Relaxed surfaces of BaMg5Sn2 (Immm)

Miller indices refer to the conventional cell with roughly a = 4.6 Å, b = 8.5 Å, c = 11.2 Å. A slab's termination, or an adsorbate's site, needn't be the most stable one. Unless it was free, the lattice is the bulk crystal's, which may come from another functional.

A (010) slab (3 Ba, 15 Mg and 6 Sn atoms), relaxed in r2SCAN:
24
Lattice="4.613 0 0 0 11.2489 0 0 0 27.3073" pbc="T T F"
Mg 0 4.107 8.02
Mg 0 7.142 8.02
Sn 2.307 2.73 9.313
Sn 2.307 8.519 9.313
Ba 0 0 9.485
Mg 2.307 5.624 9.492
Mg 0 3.962 10.974
Mg 0 7.287 10.974
Mg 2.307 1.634 12.095
Mg 2.307 9.615 12.095
Mg 0 0 13.654
Sn 0 2.855 13.654
Ba 2.307 5.624 13.654
Sn 0 8.394 13.654
Mg 2.307 1.634 15.212
Mg 2.307 9.615 15.212
Mg 0 3.962 16.334
Mg 0 7.287 16.334
Ba 0 0 17.823
Mg 2.307 5.624 17.815
Sn 2.307 2.73 17.994
Sn 2.307 8.519 17.994
Mg 0 4.107 19.288
Mg 0 7.142 19.288

A (121) slab (4 Ba, 20 Mg and 8 Sn atoms), relaxed in r2SCAN:
32
Lattice="7.4036 0 0 -0.2949 9.8633 0 0 0 26.5026" pbc="T T F"
Sn 4.217 9.804 7.895
Mg 4.792 6.974 8.086
Mg 2.114 1.494 8.653
Ba 5.876 3.122 8.734
Mg 2.413 4.945 8.721
Mg 2.061 8.184 8.756
Sn -0.056 6.387 9.386
Mg 6.616 9.389 9.482
Mg 3.855 0.185 10.85
Sn 3.153 3.148 10.993
Mg 0.965 1.428 11.652
Mg 0.617 4.665 11.674
Mg 0.973 8.086 11.728
Ba 4.551 6.373 11.803
Sn 5.927 9.62 12.532
Mg 5.577 2.705 12.596
Mg 2.34 3.398 13.907
Sn 1.695 6.346 13.971
Ba 3.07 9.593 14.7
Mg 7.3 1.438 14.828
Mg 6.649 7.88 14.774
Mg 6.952 4.675 14.85
Sn 4.763 2.955 15.509
Mg 4.062 5.917 15.653
Mg 1.006 6.577 17.02
Sn 0.274 9.579 17.117
Mg 5.561 7.783 17.747
Mg 5.503 1.158 17.781
Ba 2.04 2.981 17.769
Mg 5.803 4.609 17.85
Mg 2.829 8.992 18.416
Sn 3.405 6.162 18.607

A (103) slab (4 Ba, 20 Mg and 8 Sn atoms), relaxed in r2SCAN:
32
Lattice="8.4518 0 0 -4.2259 8.9171 0 0 0 25.8915" pbc="T T F"
Sn 4.226 1.743 7.814
Mg 2.754 4.095 8.535
Mg 5.697 4.095 8.535
Mg 4.226 7.303 8.512
Ba 0 7.213 8.553
Mg 1.582 1.033 8.747
Mg 6.87 1.033 8.747
Sn 0 3.616 9.135
Sn 4.226 5.414 10.782
Mg -2.7 7.934 11.287
Mg 2.7 7.934 11.287
Mg 0 1.848 11.478
Ba 4.226 1.816 11.546
Mg -1.524 4.632 11.66
Mg 1.524 4.632 11.66
Sn 0 7.196 12.149
Sn 0 0.027 13.743
Mg 1.524 2.591 14.232
Mg 6.928 2.591 14.232
Ba 4.226 5.407 14.345
Mg 0 5.375 14.414
Mg -1.526 8.207 14.605
Mg 1.526 8.207 14.605
Sn 4.226 1.809 15.11
Sn 0 3.607 16.756
Mg -1.582 6.19 17.145
Mg 1.582 6.19 17.145
Ba 0 0.01 17.339
Mg 2.754 3.128 17.357
Mg 5.697 3.128 17.357
Mg 0 8.837 17.379
Sn 4.226 5.481 18.077

A (011) slab (4 Ba, 20 Mg and 8 Sn atoms), relaxed in r2SCAN:
32
Lattice="7.4036 0 0 -2.8743 8.7669 0 0 0 29.3142" pbc="T T F"
Ba 0.078 0.028 8.29
Mg 3.897 1.311 9.281
Mg 2.483 5.632 9.259
Sn 1.424 2.919 9.483
Sn 0.012 7.257 9.467
Mg 6.393 2.198 10.992
Mg 5.008 6.391 10.976
Mg 2.109 7.979 11.288
Mg 3.45 3.551 11.418
Mg 0.685 5.091 11.53
Mg 2.147 0.684 11.552
Sn 5.715 4.304 13.001
Sn 4.28 8.682 12.975
Mg 4.649 1.506 13.478
Mg 3.203 5.921 13.465
Ba -0.289 7.194 14.646
Ba 1.136 2.793 14.668
Mg 5.048 4.066 15.849
Mg 3.602 8.481 15.836
Sn 3.971 1.305 16.339
Sn 2.536 5.683 16.314
Mg 1.575 0.536 17.763
Mg 0.163 4.896 17.784
Mg 4.801 6.436 17.896
Mg 6.142 2.008 18.027
Mg 3.243 3.596 18.338
Mg 1.858 7.789 18.323
Sn 0.835 2.73 19.847
Sn -0.577 7.068 19.831
Mg 4.354 8.676 20.033
Mg 5.768 4.355 20.055
Ba 3.643 1.192 21.024

A (130) slab (10 Ba, 50 Mg and 20 Sn atoms), relaxed in r2SCAN:
80
Lattice="9.8678 0 0 2.9557 18.4855 0 0 0 27.8217" pbc="T T F"
Ba 2.979 18.471 8.069
Mg 4.821 15.186 8.936
Mg 6.705 17.984 8.913
Sn 9.809 3.363 9.013
Mg 8.323 5.964 9.026
Sn 3.189 8.011 9.027
Sn 6.445 12.699 8.997
Sn 9.65 17.351 8.999
Mg 2.851 2.783 9.097
Mg 1.532 5.707 9.077
Mg 10.139 8.492 9.057
Mg 7.988 15.067 9.101
Mg 4.607 5.506 9.201
Mg 11.19 14.833 9.154
Mg 9.274 12.266 9.254
Ba 3.243 11.46 10.097
Ba 6.587 2.262 10.22
Mg 4.979 8.222 11.312
Mg 6.886 10.949 11.304
Mg 0.458 1.702 11.386
Sn 6.554 5.626 11.418
Sn 9.873 10.339 11.421
Mg 11.392 17.437 11.385
Sn 3.437 1.117 11.485
Sn 3.158 14.868 11.497
Mg 4.794 17.218 11.489
Mg 9.521 5.007 11.614
Mg 1.614 7.75 11.618
Mg 8.24 7.966 11.551
Mg 6.124 14.272 11.569
Mg 8.007 17.06 11.576
Ba 3.371 4.512 12.721
Ba 9.807 13.735 12.694
Mg 5.236 1.233 13.804
Mg 7.093 3.911 13.781
Mg 1.8 10.448 13.803
Mg 3.664 13.139 13.827
Mg 8.443 0.989 13.911
Sn 10.069 3.33 13.914
Sn 3.359 7.877 13.925
Mg 4.987 10.231 13.911
Sn 6.615 12.585 13.897
Sn 9.772 17.132 13.908
Mg 1.782 0.744 14.017
Mg 6.309 7.324 13.994
Mg 8.173 10.015 14.019
Mg 2.881 16.551 14.041
Ba 10.034 6.727 15.128
Ba 6.603 15.95 15.101
Mg 1.967 3.402 16.246
Mg 8.36 12.713 16.203
Mg 10.32 15.455 16.208
Sn 3.581 0.86 16.337
Mg 5.179 3.245 16.333
Sn 6.815 5.594 16.325
Mg 3.85 6.191 16.253
Mg 11.602 12.497 16.271
Mg 6.559 0.275 16.436
Mg 8.45 3.025 16.436
Sn 9.969 10.124 16.4
Sn 3.42 14.836 16.403
Mg 3.088 9.513 16.518
Mg 4.995 12.241 16.51
Ba 3.387 18.2 17.602
Ba 6.731 9.003 17.725
Mg 10.567 8.196 18.567
Mg 5.366 14.957 18.621
Mg 1.985 5.395 18.72
Mg 8.651 5.63 18.668
Mg 8.442 14.756 18.745
Mg 7.123 17.679 18.725
Sn 10.192 3.111 18.823
Sn 3.529 7.764 18.825
Mg 9.702 11.97 18.765
Sn 6.785 12.452 18.795
Mg 11.518 14.499 18.796
Sn 10.033 17.099 18.809
Mg 3.269 2.478 18.909
Mg 5.153 5.276 18.886
Ba 6.994 1.992 19.752

A (110) slab (6 Ba, 30 Mg and 12 Sn atoms), relaxed in r2SCAN:
48
Lattice="7.4036 0 0 2.2844 14.6299 0 0 0 27.9474" pbc="T T F"
Ba 2.313 14.605 8.207
Mg 3.965 1.768 8.806
Mg 6.263 3.748 8.796
Mg 5.023 9.033 8.946
Mg 7.333 11.001 8.971
Sn 1.39 2.698 9.794
Sn 5.705 6.384 9.819
Sn 2.46 10.028 9.791
Sn 6.782 13.738 9.774
Mg 3.513 4.59 10.027
Mg 4.623 11.868 10.06
Mg 8.079 5.348 11.148
Mg 3.156 7.462 11.145
Mg 2.055 0.187 11.227
Mg 9.213 12.632 11.229
Ba 5.991 1.699 12.023
Ba 7.145 8.911 11.993
Mg 4.966 5.412 12.636
Mg 3.583 10.53 12.638
Mg 2.468 3.288 12.652
Mg 6.09 12.692 12.663
Sn 3.159 0.726 13.969
Sn 7.353 4.314 13.972
Mg 2.117 6.176 13.974
Sn 4.285 8.037 13.975
Sn 8.479 11.626 13.978
Mg 3.259 13.491 13.974
Mg 0.652 1.822 15.31
Mg 6.672 6.94 15.311
Mg 1.767 9.064 15.295
Mg 7.832 14.289 15.284
Ba 5.647 10.653 15.924
Ba 4.493 3.44 15.954
Mg 2.179 12.165 16.721
Mg 4.71 14.349 16.719
Mg 1.079 4.89 16.803
Mg 3.559 7.004 16.799
Mg 7.015 0.484 17.887
Mg 8.125 7.761 17.921
Sn 5.933 5.967 18.128
Sn 1.774 2.323 18.156
Sn 2.845 9.654 18.154
Sn 7.14 13.243 18.173
Mg 4.305 1.35 18.976
Mg 6.615 3.319 19.001
Mg 7.673 10.584 19.142
Mg 5.375 8.604 19.151
Ba 4.206 12.377 19.74
